Crystal record: CsInSe (P4/nmm)

This crystal was derived from CsTlSe (P4/nmm; itself a constructed crystal) by replacing Tl by In.

How was it computed?
HSE06: hybrid DFT (VASP), gave the structure
r2SCAN: meta-GGA DFT (VASP), relaxed for itself
SevenNet-0: machine-learned potential, relaxed for itself
rMS-RPBEl: meta-GGA DFT (VASP), relaxed for itself

Computing times, on virtual CPUs of a shared Intel Xeon server
Method | k-points | One run
HSE06 (VASP) | 3×3×2 | 3.4 min on 2 CPUs
r2SCAN (VASP) | 5×5×3 | 2 min on 1 CPU
rMS-RPBEl (VASP) | 5×5×3 | 2.3 min on 1 CPU
SCAN (VASP) | 5×5×3 | 4.3 min on 1 CPU
M08-HX (VASP) | 3×3×2 | 3 min on 4 CPUs
HSE06+BSE (VASP) | 7×7×4 | 46 min on 16 CPUs
SevenNet-0 | n/a | under 1 s on 1 CPU
One run is the wall time to compute the 6-atom cell from scratch, at fixed geometry with those k-points, plus any analysis of its bands, orbitals and charges, which differs between methods. Semilocal runs correct the energies, forces and stresses of HSE06 (VASP) for a coarse k-mesh, and a single run's time leaves them out. The time of a method with +BSE in its name includes its semilocal bands and screening, but not the run whose gap it borrows.

A machine-learned potential finds that this structure, once disturbed, distorts and gains at least 124 meV per atom. Optical values are for the mean permittivity over polarisations, from direct transitions, broadened by 0.1 eV or more, and lack excitons, local fields and phonons. They have a k-mesh of their own (10×10×6), which can leave them a few per cent off. For HSE06 they come from its own bands, often on a coarser mesh. The onset of absorption is not the band gap. In tests on known crystals, it was typically 23% too low in PBEsol and 8% too low in r2SCAN, but 9% too high with the hybrid HSE06. In tests on transparent crystals, the index at 589 nm was typically 11% too high in PBEsol and 6% too high in r2SCAN, and 3 or 4% off with the hybrid HSE06. In tests on known crystals, the index and extinction at 193 nm were typically 0.1 off, and at times 0.6. A method whose gap is too narrow can find absorption in a crystal that is really transparent at that wavelength. rMS-RPBEl is a regularised meta-GGA “made simple”, meant for molecules on metals. rMS-RPBEl typically makes a semiconductor's gap 0.8 eV too narrow. The HSE06 k-mesh is coarse, which can put its gap about 0.05 eV off.

What does the calculation predict?
Property | HSE06 | r2SCAN | SevenNet-0 | rMS-RPBEl
Band gap (eV) | 1.04 | 0.82 | n/a | 0.81
Formation energy (eV/atom) | −0.644 | −0.729 | −0.756 | −0.547
Volume per atom (Å³) | 38.83 | 38.45 | 38.02 | 41.09
Onset of strong absorption (10 per μm), in eV | 2.56 | 2.28 | n/a | 2.18
Reflectance at 589 nm (%) | 23.4 | 27.0 | n/a | 27.1
Refractive index at 589 nm | 2.81 | 3.09 | n/a | 3.11
Extinction coefficient at 193 nm | 1.18 | 1.09 | n/a | 1.07

In HSE06 the gap is direct. M08-HX typically makes a semiconductor's gap 2.1 eV too wide. The hybrid M08-HX in the program VASP disagrees on the band gap, giving 2.83 eV. LDA in the program GPAW disagrees on the band gap, giving 0.39 eV.

What is known of its stability?
At 0 K, PBEsol in the program VASP finds it unstable, with imaginary vibration at the zone centre (down to 55i cm⁻¹).

Where are the atoms?
The crystal is tetragonal (P4/nmm). Its primitive cell in POSCAR format:
CsInSe
1.0
5.182 0 0
0 5.182 0
0 0 8.6756
Se Cs In
2 2 2
Direct
0.5 0 0.7728
0 0.5 0.2272
0.5 0 0.3486
0 0.5 0.6514
0 0 0
0.5 0.5 0